Relaxed structures: amorphous SiO2/HfO2 with an oxide layer of 75% Be and 25% Na

Each slab has the added oxide between SiO2 below and HfO2 above. Learned potentials melted, quenched and relaxed it. DFT then relaxed only its middle, for up to 12 steps.

A slab (Be6Hf24Na2O103Si24), relaxed in r2SCAN:
159
Lattice="10.5 0 0 0 10.5 0 0 0 28" pbc="T T F"
O 6.88 1.986 5.393
O 9.453 3.037 5.383
O 0.9 5.006 5.487
O 8.8 5.603 5.607
O 7.811 8.13 5.628
O 8.746 0.333 5.766
O 3.539 5.602 5.784
O 6.226 5.941 5.886
O 4.389 0.881 6.045
Si 8.409 1.913 5.969
Si 9.922 4.499 6.003
O 1.839 7.519 5.997
O 4.967 3.49 6.092
Si 7.684 6.596 6.229
Si 5.539 1.998 6.316
Si 2.026 5.938 6.25
O 10.185 8.838 6.315
O 2.057 10.131 6.298
Si 4.941 5.082 6.403
Si 8.664 9.329 6.376
Si 1.22 8.806 6.74
Si 3.386 0.126 7.087
O 8.416 2.32 7.54
O 10.035 4.465 7.632
O 7.998 6.759 7.844
O 3.985 9.291 7.773
O 5.978 1.661 7.862
O 1.813 5.718 7.851
O 8.048 9.364 7.896
O 4.933 5.23 8.006
O 3.024 1.074 8.33
O 1.68 3.224 8.429
O 1.264 8.725 8.361
Si 0.859 4.606 8.546
O 5.887 7.891 8.555
Si 7.259 2.281 8.655
Si 7.469 8.053 8.696
Si 4.512 8.521 9.074
Si 2.779 2.375 9.244
O 6.742 3.747 9.181
Si 5.249 4.359 9.314
O 4.147 3.194 9.468
O 3.256 7.646 9.6
O 7.764 1.437 9.885
Si 1.776 8.309 9.853
O 0.52 4.76 10.103
O 7.872 8.14 10.239
O 5.027 9.358 10.364
O 0.792 7.228 10.533
O 5.122 5.366 10.567
O 2.216 2.02 10.715
Be 8.599 1.268 11.048
O 1.884 9.413 11.069
Si 1.048 5.79 11.218
O 2.61 5.577 11.569
Si 8.004 8.699 11.731
O 8.638 10.219 11.746
Si 4.208 5.797 11.82
Si 5 8.87 11.906
O 4.474 7.364 12.129
O 9.237 1.951 12.286
Si 2.341 2.214 12.321
O 0.085 5.579 12.526
O 6.539 8.961 12.484
O 8.911 7.757 12.582
Si 2.356 9.762 12.619
O 3.981 9.899 12.584
O 3.906 2.506 12.695
O 1.902 0.775 12.988
O 1.31 3.259 12.964
O 4.676 4.965 13.101
Si 8.954 0.629 13.155
Be 0.079 4.101 13.23
Be 9.677 6.674 13.234
Si 4.653 3.482 13.784
O 1.959 8.724 13.839
O 7.62 0.755 14.047
O 10.092 10.398 14.003
O 6.176 3.095 14.2
O 9.699 4.09 14.512
O 4.89 8.859 14.715
O 9.799 6.823 14.76
Na 0.682 1.922 14.889
O 3.621 3.537 15.04
O 7.175 5.646 14.973
Hf 6.566 9.849 14.968
Hf 7.709 3.73 15.406
O 8.128 8.77 15.433
Hf 10.354 8.928 15.367
Be 10.243 5.373 15.454
Hf 3.358 8.014 15.47
O 4.209 6.165 15.637
Be 5.807 5.72 15.9
O 1.214 5.819 16.03
Hf 8.189 6.874 16.281
Hf 2.83 4.701 16.413
O 1.605 8.684 16.425
O 6.025 4.183 16.626
O 10.282 0.018 16.679
O 6.113 0.152 16.666
O 1.252 3.194 16.781
O 9.213 5.13 16.757
O 8.588 2.699 17.048
O 6.31 6.906 16.96
O 9.792 7.778 17.16
O 4.017 8.738 17.273
O 2.976 0.823 17.681
Be 2.247 2.347 17.824
Na 8.149 0.578 17.892
O 3.426 3.437 17.943
O 3 6.329 17.902
Hf 0.981 6.93 17.919
Hf 10.154 3.519 18.016
Hf 1.209 10.37 17.977
Hf 4.855 10.423 18.193
Hf 5.326 3.512 18.367
Hf 4.869 7.121 18.372
O 5.908 1.662 18.823
O 0.85 1.825 18.765
O 0.572 5.185 18.794
O 5.775 5.341 18.948
O 1.158 8.678 18.934
O 5.874 8.825 18.921
O 4.685 0.008 20.503
O 9.934 0.006 20.499
O 4.684 3.506 20.504
O 9.933 3.501 20.495
O 4.684 7.006 20.502
O 9.932 7.005 20.495
O 1.965 0.005 20.694
O 7.214 0.01 20.697
O 1.964 3.507 20.691
O 7.213 3.508 20.697
O 1.963 7.006 20.695
O 7.213 7.009 20.703
Hf 0.849 1.755 20.976
Hf 6.098 1.759 20.986
Hf 0.851 5.254 20.977
Hf 6.101 5.258 20.987
Hf 0.851 8.756 20.979
Hf 6.102 8.76 20.985
Hf 3.437 0.005 22.086
Hf 8.688 0.008 22.086
Hf 3.435 3.506 22.086
Hf 8.689 3.506 22.084
Hf 3.437 7.005 22.087
Hf 8.691 7.006 22.087
O 2.292 1.758 22.502
O 4.734 1.756 22.463
O 7.543 1.759 22.511
O 9.986 1.757 22.456
O 2.292 5.255 22.508
O 4.735 5.257 22.462
O 7.545 5.257 22.513
O 9.987 5.254 22.452
O 2.292 8.757 22.509
O 4.735 8.755 22.459
O 7.545 8.762 22.513
O 9.987 8.751 22.455

A slab (Be6Hf24Na2O103Si24), relaxed in r2SCAN:
159
Lattice="10.5 0 0 0 10.5 0 0 0 28" pbc="T T F"
O 8.882 0.385 5.111
O 0.942 1.291 5.205
O 3.593 0.827 5.338
O 0.524 9.231 5.334
O 6.196 0.616 5.424
O 0.556 6.672 5.566
Si 10.387 0.167 5.691
O 2.601 3.229 5.846
Si 2.325 1.642 5.947
O 7.774 2.646 5.904
Si 7.65 1.052 5.957
O 9.667 4.363 6.062
O 2.803 8.039 6.07
Si 1.197 8.036 6.186
Si 4.857 0.524 6.322
O 7.023 5.058 6.327
O 5.389 7.23 6.253
Si 0.125 5.529 6.632
Si 8.195 3.984 6.683
O 4.294 5.002 6.658
Si 5.708 5.776 6.915
Si 4.173 8.086 6.931
O 4.696 9.592 7.023
Si 2.924 4.26 7.062
O 10.269 0.291 7.301
O 1.544 5.079 7.292
O 7.701 0.554 7.509
O 2.305 1.253 7.55
O 4.858 1.587 7.58
O 9.619 6.216 7.726
O 0.794 8.129 7.784
O 8.791 8.791 8.206
Si 8.999 10.402 8.211
O 8.339 3.732 8.28
O 3.883 7.493 8.425
Si 3.509 1.893 8.457
O 3.242 3.494 8.467
O 5.988 5.991 8.503
Si 9.894 7.629 8.462
O 9.248 0.359 9.723
Si 8.72 4.101 9.837
Be 6.146 5.115 9.788
Na 7.113 7.577 9.852
Si 3.554 8.026 9.906
O 3.555 1.424 9.974
O 9.635 7.377 10.022
O 10.312 4.533 10.078
O 4.346 9.428 10.145
O 2.002 8.105 10.234
O 7.619 5.147 10.331
O 8.55 2.712 10.686
O 5.03 4.564 10.763
Si 3.782 0.192 11.029
Si 8.743 1.166 11.032
O 4.247 7.006 10.963
Be 1.568 9.131 11.223
O 2.39 5.011 11.256
Si 0.759 4.827 11.392
Si 3.947 5.506 11.469
Si 9.878 7.479 11.607
O 7.519 0.444 11.707
O 2.362 10.316 11.685
O 0.129 8.916 11.83
O 4.883 0.686 12.071
O 10.069 1.077 12.097
O 0.216 6.198 12.066
O 8.425 7.517 12.341
O 0.51 3.597 12.398
Na 4.664 2.894 12.459
Be 6.288 0.53 12.579
Be 10.437 10.149 12.765
O 4.357 5.573 13.109
Si 10.395 2.349 13.197
Be 5.897 5.2 13.605
O 6.357 3.776 13.769
O 9.031 2.584 13.942
Si 8.022 7.446 13.94
O 6.462 0.779 14.149
O 1.099 1.759 14.073
O 6.913 6.272 14.215
O 1.699 7.304 14.244
O 10.367 9.887 14.207
O 7.401 8.908 14.271
O 3.42 3.074 14.425
O 3.324 0.404 14.748
Si 2.509 1.795 14.811
Hf 3.307 6.423 14.83
O 9.319 7.155 14.828
Hf 7.29 2.593 14.982
Hf 0.364 8.399 15.231
Si 7.052 10.177 15.194
O 4.245 7.992 15.348
O 4.992 5.345 15.893
O 8.155 0.508 16.031
O 8.155 4.019 16.172
Hf 3.836 9.719 16.203
O 5.723 2.731 16.34
O 2.443 5.328 16.31
Hf 6.888 5.564 16.335
O 2.36 2.105 16.426
Hf 4.004 3.611 16.357
O 1.96 8.991 16.434
O 5.971 9.719 16.361
O 7.365 7.426 16.757
O 9.975 8.869 17.145
O 10.17 2.062 17.321
Be 6.781 8.737 17.287
O 10.128 5.581 17.379
Hf 9.112 0.398 17.959
Hf 9.222 3.747 18.003
Hf 9.161 7.209 18.043
O 3.386 10.458 18.092
Hf 1.715 5.593 18.209
Hf 1.575 2.04 18.293
O 3.307 3.683 18.252
O 7.633 5.419 18.304
O 3.114 7.269 18.301
Hf 1.636 8.953 18.42
O 7.685 9.211 18.407
O 7.893 2.023 18.468
O 0.643 0.226 18.677
O 0.732 3.804 18.755
O 0.619 7.272 18.851
O 5.189 5.477 19.537
O 5.222 8.943 19.496
O 5.188 1.972 19.576
O 8.701 0.218 20.027
O 8.685 3.847 20.011
O 8.611 7.237 19.988
Hf 4.251 0.211 20.073
O 2.688 1.898 20.08
Hf 4.252 3.728 20.122
O 2.703 5.451 20.112
Hf 4.191 7.212 20.063
O 2.744 9.03 20.165
Hf 7.139 1.983 20.393
Hf 7.139 5.487 20.392
Hf 7.139 8.984 20.396
O 6.249 0.234 21.018
O 0.224 1.974 21.049
O 6.251 3.735 21.011
O 6.248 7.234 21.019
O 0.223 5.48 21.052
O 0.223 8.978 21.061
Hf 9.661 0.232 21.765
Hf 9.663 3.733 21.752
Hf 9.661 7.232 21.761
O 3.301 0.23 21.939
O 3.303 3.734 21.937
O 3.305 7.232 21.949
Hf 1.975 1.979 21.985
Hf 1.976 5.481 21.987
Hf 1.976 8.978 21.991
O 8.447 1.982 22.112
O 8.445 5.476 22.108
O 8.444 8.978 22.118
O 0.936 0.232 22.834
O 0.936 3.727 22.825
O 0.935 7.227 22.833

A slab (Be6Hf24Na2O103Si24), relaxed in r2SCAN:
159
Lattice="10.5 0 0 0 10.5 0 0 0 28" pbc="T T F"
O 8.595 2.858 5.403
O 0.786 3.398 5.579
O 10.207 0.818 5.668
O 5.875 2.416 5.725
O 2.65 5.409 5.742
O 3.262 2.797 5.878
O 1.741 9.798 5.944
Si 10.053 2.413 6.006
O 3.583 8.041 5.952
O 4.184 0.282 6.164
Si 7.246 3.088 6.305
Si 2.167 3.931 6.283
Si 4.482 1.883 6.409
O 9.866 8.601 6.362
O 5.073 6.066 6.516
Si 3.209 9.513 6.539
Si 0.245 10.005 6.478
O 7.181 4.684 6.587
Si 3.532 6.531 6.556
O 7.477 7.368 6.553
Si 6.567 6.095 7.09
Si 8.673 8.107 7.386
O 10.048 2.59 7.616
O 7.49 2.323 7.714
O 2.063 4.099 7.917
O 4.572 2.184 7.998
O 2.935 6.519 8.076
O 3.147 9.309 8.142
O 0.291 10.341 8.068
O 8.343 9.506 8.181
Si 8.811 2.454 8.636
O 6.499 6.269 8.711
O 8.938 7.068 8.655
Si 2.335 5.307 8.988
Si 9.527 10.202 9.078
Si 4.611 1.669 9.523
O 8.665 3.777 9.48
O 9.052 1.178 9.559
Si 3.602 9.268 9.717
O 4.548 0.077 9.782
O 0.971 5.601 9.77
Si 7.716 6.777 9.757
O 3.571 4.888 9.983
O 6.016 2.127 10.193
O 3.392 2.351 10.346
O 4.278 7.88 10.336
O 9.708 9.431 10.445
O 7.556 8.076 10.782
O 7.744 5.567 10.899
Si 8.562 4.141 11.035
O 2.53 9.252 11.02
Si 3.271 3.776 11.118
O 7.382 0.168 11.436
Si 0.875 5.478 11.418
Si 6.771 1.654 11.537
Si 8.41 9.354 11.463
O 10.024 4.252 11.636
Si 3.201 7.825 11.644
O 1.846 4.116 11.755
O 2.233 6.578 11.76
O 7.755 2.935 11.854
O 10.28 6.613 11.963
Na 5.836 5.857 12.273
O 4.362 3.777 12.364
O 5.583 1.517 12.728
Na 0.584 2.479 12.708
O 9.107 9.446 12.873
O 2.774 1.731 12.951
O 4.075 7.916 13.047
Si 4.199 2.414 13.283
Si 10.019 6.447 13.55
Be 10.475 9.318 13.537
Be 2.583 0.296 13.581
Be 5.522 0.525 14.024
O 8.484 6.147 13.999
O 1.119 10.335 14.003
O 0.477 5.236 14.072
O 10.492 7.88 14.186
O 4.041 10.489 14.242
O 5.528 6.247 14.529
Si 4.222 7.237 14.57
O 2.932 6.338 14.781
O 6.779 8.544 14.785
O 4.427 2.412 14.867
O 6.566 0.753 15.132
Hf 7.263 6.754 15.409
Be 3.772 0.993 15.463
Be 10.285 8.031 15.724
Be 1.046 10.439 15.674
Hf 1.545 5.41 15.756
O 4.351 8.166 15.971
O 2.34 0.875 16.209
O 0.847 9.039 16.324
Hf 6.13 9.527 16.323
O 0.291 6.707 16.431
O 8.797 8.082 16.415
O 10.36 0.896 16.5
O 2.604 3.873 16.616
O 0.022 3.992 16.63
O 4.723 0.585 16.702
Hf 6.202 2.127 16.735
O 5.485 3.928 16.745
Hf 1.206 2.388 17.106
O 7.965 5.623 17.221
O 6.46 7.686 17.415
O 8.005 2.558 17.537
O 7.377 0.005 17.568
O 2.555 6.495 17.651
Hf 1.054 7.876 17.911
Hf 9.148 4.208 18.019
Hf 4.244 7.584 18.037
Hf 9.133 0.649 18.052
Hf 4.038 3.995 18.065
Hf 8.358 7.418 18.184
Hf 3.482 0.408 18.258
O 2.565 9.125 18.328
O 2.531 2.207 18.551
O 5.094 2.246 18.6
O 9.959 9.208 18.65
O 5.011 9.425 18.643
O 10.287 2.364 18.673
O 4.904 5.782 18.681
O 10.043 6.056 18.72
O 3.744 0.594 20.288
O 8.994 0.6 20.282
O 3.74 4.098 20.286
O 8.989 4.1 20.283
O 3.743 7.598 20.289
O 8.992 7.591 20.286
O 1.02 0.593 20.484
O 6.272 0.594 20.475
O 1.018 4.094 20.488
O 6.267 4.094 20.476
O 1.02 7.588 20.487
O 6.269 7.595 20.477
Hf 5.154 2.343 20.767
Hf 10.405 2.343 20.77
Hf 5.153 5.844 20.766
Hf 10.403 5.841 20.776
Hf 5.153 9.345 20.77
Hf 10.407 9.341 20.769
Hf 2.491 0.592 21.873
Hf 7.741 0.594 21.865
Hf 2.492 4.092 21.874
Hf 7.738 4.093 21.867
Hf 2.491 7.59 21.876
Hf 7.738 7.593 21.868
O 3.784 2.343 22.239
O 9.032 2.346 22.238
O 3.787 5.844 22.242
O 9.033 5.843 22.247
O 3.784 9.346 22.245
O 9.033 9.347 22.236
O 1.342 2.342 22.3
O 6.591 2.344 22.293
O 1.344 5.841 22.306
O 6.591 5.844 22.291
O 1.342 9.34 22.299
O 6.592 9.344 22.294

A slab (Be6Hf24Na2O103Si24), relaxed in r2SCAN:
159
Lattice="10.5 0 0 0 10.5 0 0 0 28" pbc="T T F"
O 2.804 2.815 5.399
O 8.186 3.61 5.38
O 5.684 2.677 5.546
O 4.209 0.537 5.61
O 9.304 6.249 5.637
O 0.268 4.088 5.72
O 7.726 0.898 5.764
O 0.856 7.983 5.822
Si 4.201 2.12 5.972
O 6.186 9.282 6.043
Si 7.235 2.443 6.055
Si 9.264 4.665 6.053
O 3.549 8.567 6.13
O 8.827 8.846 6.063
Si 1.425 3.113 6.291
Si 9.853 7.605 6.373
Si 4.667 9.713 6.431
Si 7.643 9.903 6.456
O 0.707 1.694 6.684
Si 2.077 8.446 6.805
O 1.689 9.894 7.41
O 4.124 2.274 7.578
O 8.797 4.752 7.608
O 7.365 2.613 7.677
O 1.978 3.761 7.676
Si 0.971 0.713 7.967
O 2.145 7.383 8.038
O 10.065 7.369 7.999
O 4.688 10.034 8.019
O 7.71 10.076 8.066
Si 2.926 2.761 8.545
Si 7.881 3.848 8.595
O 10.11 0.345 8.73
O 1.993 1.491 8.975
Si 0.854 7.152 9.002
Si 8.733 10.208 9.343
O 6.807 4.657 9.495
Si 4.819 9.929 9.659
O 3.05 3.534 9.916
O 8.802 3.466 9.907
O 0.666 5.828 9.886
O 8.61 8.699 10.032
O 0.995 8.391 10.051
O 4.064 8.538 10.151
O 6.33 9.722 10.196
O 6.255 7.144 10.374
O 4.415 0.799 10.458
O 4.069 5.778 10.537
O 8.628 0.682 10.65
Na 0.413 2.743 10.609
Si 7.176 8.435 10.744
Si 7.857 4.547 10.814
Si 4.7 7.202 10.842
O 8.719 5.918 10.956
Si 3.59 4.362 11.193
Si 10.309 5.825 11.315
O 4.802 3.275 11.588
Si 0.866 8.51 11.664
Si 4.438 1.613 11.906
O 10.475 9.783 11.975
Si 9.373 0.453 12.103
O 0.106 4.477 12.057
O 7.271 4.057 12.165
O 0.181 7.14 12.182
O 2.638 4.622 12.399
O 7.102 8.434 12.357
O 2.318 8.621 12.351
O 10.2 1.764 12.539
O 4.653 7.356 12.549
O 3.009 1.563 12.569
Be 5.97 3.572 12.71
O 5.747 1.495 12.929
Be 1.292 4.218 13.01
O 8.274 0.075 13.183
Be 6.114 7.67 13.224
O 4.585 9.777 13.18
Si 3.583 8.541 13.326
Hf 6.494 10.208 13.816
Be 2.64 1.284 14.03
Si 0.205 2 14.134
O 5.499 3.993 14.089
O 0.991 3.393 14.226
O 1.268 0.851 14.539
O 6.292 8.145 14.663
O 3.186 8.207 14.833
O 9.325 1.878 14.962
O 3.721 1.44 15.156
Hf 5.471 2.537 15.267
O 6.757 0.853 15.435
Be 6.061 7.152 15.817
Hf 8.424 1.544 16.636
O 6.983 3.271 16.622
O 7.123 6.408 16.612
O 4.815 6.987 16.709
Na 8.565 8.241 16.679
Hf 3.315 8.354 16.841
O 9.766 6.283 16.853
O 9.422 10.311 16.909
O 4.432 2.925 16.997
O 4.594 10.052 16.972
Hf 3.206 1.121 17.108
O 9.537 3.261 17.084
Hf 8.266 4.905 17.242
O 1.981 9.834 17.333
O 2.191 6.895 17.657
O 1.463 1.708 17.932
O 6.784 1.278 18.252
Be 2.793 5.54 18.279
Hf 0.24 10.288 18.326
Hf 0.322 6.527 18.426
O 6.825 8.454 18.354
Hf 5.739 3.037 18.478
O 1.496 4.737 18.48
Hf 5.765 6.694 18.475
Hf 0.3 3.158 18.604
Hf 5.738 10.048 18.642
O 6.727 4.847 18.651
O 4.163 5.134 18.845
O 4.261 1.338 18.922
O 9.595 1.421 18.946
O 4.293 8.348 18.909
O 10.144 8.413 18.852
O 9.451 4.941 18.967
O 2.498 3.141 20.517
O 7.749 3.15 20.52
O 2.504 6.647 20.515
O 7.752 6.646 20.521
O 7.753 10.146 20.52
O 2.502 10.153 20.52
O 5.027 3.145 20.713
O 10.277 3.147 20.716
O 5.029 6.647 20.717
O 10.279 6.645 20.71
O 5.031 10.147 20.711
O 10.279 10.146 20.718
Hf 3.912 1.395 21.004
Hf 9.165 1.396 21.004
Hf 3.916 4.896 20.999
Hf 9.163 4.896 21.004
Hf 3.917 8.398 21.002
Hf 9.165 8.395 21.004
Hf 1.25 3.145 22.103
Hf 6.498 3.145 22.104
Hf 1.251 6.644 22.099
Hf 6.502 6.645 22.107
Hf 1.251 10.146 22.105
Hf 6.5 10.146 22.104
O 0.102 1.397 22.531
O 2.544 1.397 22.479
O 5.351 1.395 22.53
O 7.792 1.398 22.475
O 0.104 4.899 22.529
O 2.545 4.895 22.47
O 5.353 4.896 22.528
O 7.794 4.898 22.479
O 0.104 8.393 22.53
O 2.545 8.398 22.471
O 5.354 8.399 22.532
O 7.795 8.396 22.477

A slab (Be6Hf24Na2O103Si24), relaxed in r2SCAN:
159
Lattice="10.5 0 0 0 10.5 0 0 0 28" pbc="T T F"
O 7.322 1.73 5.379
O 6.641 9.567 5.459
O 9.236 10.458 5.488
O 7.495 7.1 5.645
O 0.609 8.67 5.604
O 7.77 4.581 5.697
O 1.306 0.767 5.848
Si 7.697 0.242 5.931
O 10.034 6.24 5.91
O 4.83 7.526 6.047
O 2.22 6.694 6.104
Si 0.179 10.134 6.142
Si 6.352 8.117 6.191
O 3.028 2.708 6.318
Si 7.357 3.101 6.286
Si 8.454 5.959 6.287
O 4.219 4.967 6.407
Si 0.727 7.261 6.405
Si 3.73 6.478 6.671
O 5.844 3.1 6.903
Si 1.938 1.7 7.02
Si 4.263 3.494 7.074
O 8.655 2.882 7.214
O 7.672 0.173 7.565
O 0.671 2.4 7.821
O 6.643 8.289 7.774
O 0.143 10.117 7.773
O 8.443 6.073 7.92
O 0.541 7.594 8.005
O 2.887 0.908 8.106
O 3.634 6.554 8.269
Si 9.725 2.888 8.402
Si 7.491 9.409 8.574
O 3.903 3.24 8.666
Si 0.024 8.908 8.853
O 10.012 4.357 9.036
O 8.9 8.858 9.142
Si 8.961 5.515 9.336
Si 3.217 1.871 9.38
O 9.569 1.931 9.694
O 6.629 10.236 9.744
Si 3.906 6.087 9.795
O 7.677 4.828 9.954
O 5.144 5.057 10.022
O 6.394 2.596 10.118
O 4.354 1.064 10.219
O 0.914 9.04 10.205
O 1.84 1.864 10.265
O 9.623 6.535 10.383
Si 5.988 1.049 10.492
O 2.61 5.441 10.547
Si 6.381 4.16 10.571
O 4.256 7.493 10.553
Si 0.23 1.814 10.853
Na 3.255 9.656 10.922
O 10.295 0.398 11.529
Si 0.471 9.462 11.787
O 0.225 2.935 11.968
Si 9.89 6.709 11.984
O 6.235 0.878 12.053
O 6.577 4.388 12.175
Si 2.327 5.473 12.173
Si 4.616 7.457 12.162
O 6.172 6.986 12.27
O 9.933 8.309 12.264
O 0.825 6.071 12.389
Be 1.512 2.807 12.74
O 4.505 8.941 12.687
O 8.621 6.067 12.777
O 3.532 6.403 12.785
O 1.721 9.607 12.756
O 2.469 4.044 12.918
Si 7.03 5.779 12.902
O 2.308 1.624 13.323
Si 5.921 1.394 13.562
O 4.899 2.692 13.681
Be 2.227 0.16 13.832
Be 3.324 2.754 13.849
Be 4.999 9.262 14.105
O 7.21 2.116 14.22
O 5.367 0.177 14.422
O 6.535 5.649 14.453
O 4.953 8.063 15.135
Hf 6.264 3.619 15.258
O 3.015 2.993 15.363
Be 6.015 6.924 15.383
O 2.686 10.297 15.352
Na 8.685 1.261 15.626
O 2.605 6.723 15.869
O 7.942 3.567 16.329
Hf 2.767 4.784 16.344
Hf 3.303 8.523 16.398
O 4.957 4.827 16.486
O 5.381 2.278 16.584
O 6.92 7.218 16.601
Hf 3.475 1.412 16.677
O 9.864 10.116 16.736
O 0.852 4.026 16.77
O 9.687 7.195 16.771
O 7.295 10.356 16.773
Hf 8.36 8.708 17.206
O 4.417 10.155 17.309
O 1.65 8.662 17.841
O 1.785 1.308 17.852
O 3.182 3.39 17.867
O 4.191 7.617 18.141
Hf 8.433 3.561 18.207
Hf 0.352 6.904 18.234
Hf 0.51 10.282 18.23
Hf 6.111 0.247 18.265
Hf 5.287 3.491 18.317
O 2.056 5.74 18.315
Hf 6.063 6.79 18.372
Hf 1.199 3.26 18.468
O 6.955 4.919 18.549
O 7.051 2.151 18.586
Be 3.357 6.425 18.738
O 6.892 8.687 18.716
O 9.915 2.028 18.765
O 4.532 1.638 18.924
O 9.838 5.069 18.883
O 9.703 8.665 18.912
O 4.487 5.356 19.001
O 0.505 3.453 20.525
O 5.754 3.457 20.518
O 0.507 6.958 20.524
O 5.755 6.954 20.517
O 0.507 10.454 20.529
O 5.756 10.455 20.518
O 3.224 3.455 20.71
O 8.479 3.457 20.718
O 3.229 6.956 20.718
O 8.477 6.958 20.713
O 3.228 10.458 20.711
O 8.481 10.455 20.718
Hf 4.344 1.707 20.998
Hf 9.596 1.706 21.01
Hf 4.342 5.205 21
Hf 9.592 5.209 21.004
Hf 4.345 8.707 20.998
Hf 9.597 8.706 21.009
Hf 1.758 3.454 22.108
Hf 7.005 3.455 22.105
Hf 1.758 6.955 22.109
Hf 7.005 6.955 22.103
Hf 1.763 10.455 22.11
Hf 7.008 10.454 22.104
O 0.464 1.707 22.486
O 2.908 1.706 22.527
O 5.712 1.708 22.471
O 8.153 1.705 22.531
O 0.461 5.21 22.476
O 2.903 5.202 22.529
O 5.708 5.206 22.475
O 8.151 5.208 22.528
O 0.466 8.705 22.484
O 2.909 8.709 22.527
O 5.713 8.707 22.472
O 8.154 8.703 22.531

A slab (Be6Hf24Na2O103Si24), relaxed in r2SCAN:
159
Lattice="10.5 0 0 0 10.5 0 0 0 28" pbc="T T F"
O 2.17 0.05 5.426
O 9.89 1.242 5.385
O 4.675 0.869 5.451
O 7.197 1.579 5.628
O 4.207 8.718 5.788
O 5.341 3.475 5.906
Si 0.76 0.581 6.079
Si 3.661 10.243 6.056
Si 5.706 1.906 6.171
O 4.379 6.017 6.165
O 2.787 3.875 6.268
Si 8.631 1.666 6.379
Si 4.265 4.461 6.62
Si 4.683 7.5 6.778
O 0.191 9.733 6.785
O 0.354 4.46 6.936
O 1.183 1.843 7.004
O 8.65 3.185 6.968
O 6.298 7.531 7.04
Si 1.56 3.396 7.215
O 8.454 5.859 7.343
O 8.646 0.603 7.621
Si 9.352 4.511 7.571
O 3.704 10.429 7.681
O 5.608 1.663 7.788
Si 7.62 7.162 7.927
O 8.622 8.437 7.924
Si 9.533 9.768 7.928
O 3.813 7.754 8.134
O 4.452 4.374 8.245
Si 4.726 0.668 8.711
O 2.054 3.38 8.76
O 9.582 4.357 9.168
O 6.924 6.725 9.335
Si 3.24 4.365 9.353
O 10.199 9.585 9.43
O 5.615 9.962 9.406
Si 3.195 7.399 9.534
O 2.678 5.874 9.565
O 2.022 8.463 9.726
O 3.829 1.314 9.87
O 0.026 6.879 9.986
Si 0.512 8.434 10.28
Si 9.745 5.499 10.399
O 4.384 7.736 10.573
Si 5.359 9.024 10.72
O 3.796 3.984 10.822
Si 6.985 6.707 10.975
O 8.489 6.176 11.201
O 6.731 8.353 11.302
Si 3.57 0.742 11.355
O 7.79 3.298 11.365
O 10.319 4.514 11.558
O 2.035 0.48 11.677
O 4.552 10.009 11.741
Be 7.867 1.835 11.906
O 0.649 8.775 11.865
O 6.038 5.895 11.955
Si 9.16 3.536 12.168
O 4.19 1.944 12.305
O 9.525 1.951 12.321
Si 3.715 3.546 12.354
O 6.772 1.017 12.467
Si 1.371 9.936 12.807
O 2.206 3.562 12.901
Be 5.608 1.596 13.129
Be 5.871 5.221 13.292
Na 7.185 9.413 13.276
O 4.712 4.129 13.503
O 0.264 0.072 13.73
O 8.807 3.985 13.687
Be 9.994 1.429 13.751
O 2.661 9.605 13.764
Si 1.722 3.528 14.454
O 8.691 1.157 14.637
O 5.068 1.659 14.602
O 6.737 5.439 14.61
O 0.535 2.442 14.714
O 8.876 8.817 14.79
Si 8.28 4.886 14.866
O 5.485 9.163 14.948
O 1.482 5.013 14.997
Hf 4.034 10.411 15.012
Be 4.431 3.106 15.14
O 9.368 6.015 15.169
O 2.869 2.843 15.424
Si 8.921 10.296 15.395
Be 8.954 7.471 15.591
Na 6.847 1.958 16.098
O 7.945 4.103 16.289
O 2.304 0.095 16.5
O 5.035 3.858 16.467
O 7.684 10.325 16.519
O 10.151 0.091 16.566
O 7.547 7.28 16.584
Hf 0.842 5.719 16.723
O 2.147 7.387 16.721
Hf 0.956 1.888 16.765
O 4.994 7.127 16.782
O 10.127 7.556 16.783
O 4.907 0.123 16.866
Hf 6.276 5.513 16.886
O 0.119 3.731 16.996
Hf 6.166 8.911 16.958
Hf 1.09 9.018 17.208
O 2.51 5.243 17.934
O 2.488 2.131 18.058
O 7.872 2.058 18.205
Hf 3.859 3.67 18.207
Hf 8.944 3.749 18.185
Hf 3.589 7.158 18.218
Hf 3.621 0.337 18.319
Hf 8.76 0.273 18.321
Hf 8.769 7.262 18.336
O 7.665 5.44 18.409
O 10.365 1.737 18.592
O 10.222 5.633 18.631
O 2.485 9.029 18.608
O 7.655 8.973 18.573
O 5.003 5.42 18.672
O 4.977 8.881 18.69
O 4.894 1.973 18.786
O 10.252 9.064 18.759
O 3.844 0.223 20.369
O 9.095 0.22 20.362
O 3.853 3.716 20.368
O 9.104 3.709 20.364
O 3.846 7.225 20.372
O 9.098 7.219 20.365
O 1.122 0.22 20.563
O 6.372 0.219 20.564
O 1.131 3.717 20.556
O 6.381 3.718 20.556
O 1.124 7.219 20.563
O 6.373 7.22 20.566
Hf 0.01 1.969 20.848
Hf 0.015 5.465 20.847
Hf 0.009 8.97 20.849
Hf 5.26 1.97 20.851
Hf 5.264 5.467 20.852
Hf 5.257 8.971 20.857
Hf 7.845 0.218 21.949
Hf 7.848 3.714 21.947
Hf 7.848 7.217 21.95
Hf 2.593 0.22 21.953
Hf 2.597 3.717 21.95
Hf 2.595 7.219 21.954
O 3.888 1.97 22.325
O 9.138 1.964 22.322
O 3.892 5.468 22.321
O 9.143 5.464 22.315
O 3.887 8.975 22.329
O 9.139 8.969 22.32
O 1.446 1.973 22.378
O 6.698 1.971 22.377
O 1.451 5.467 22.376
O 6.704 5.465 22.377
O 1.446 8.97 22.376
O 6.699 8.969 22.379
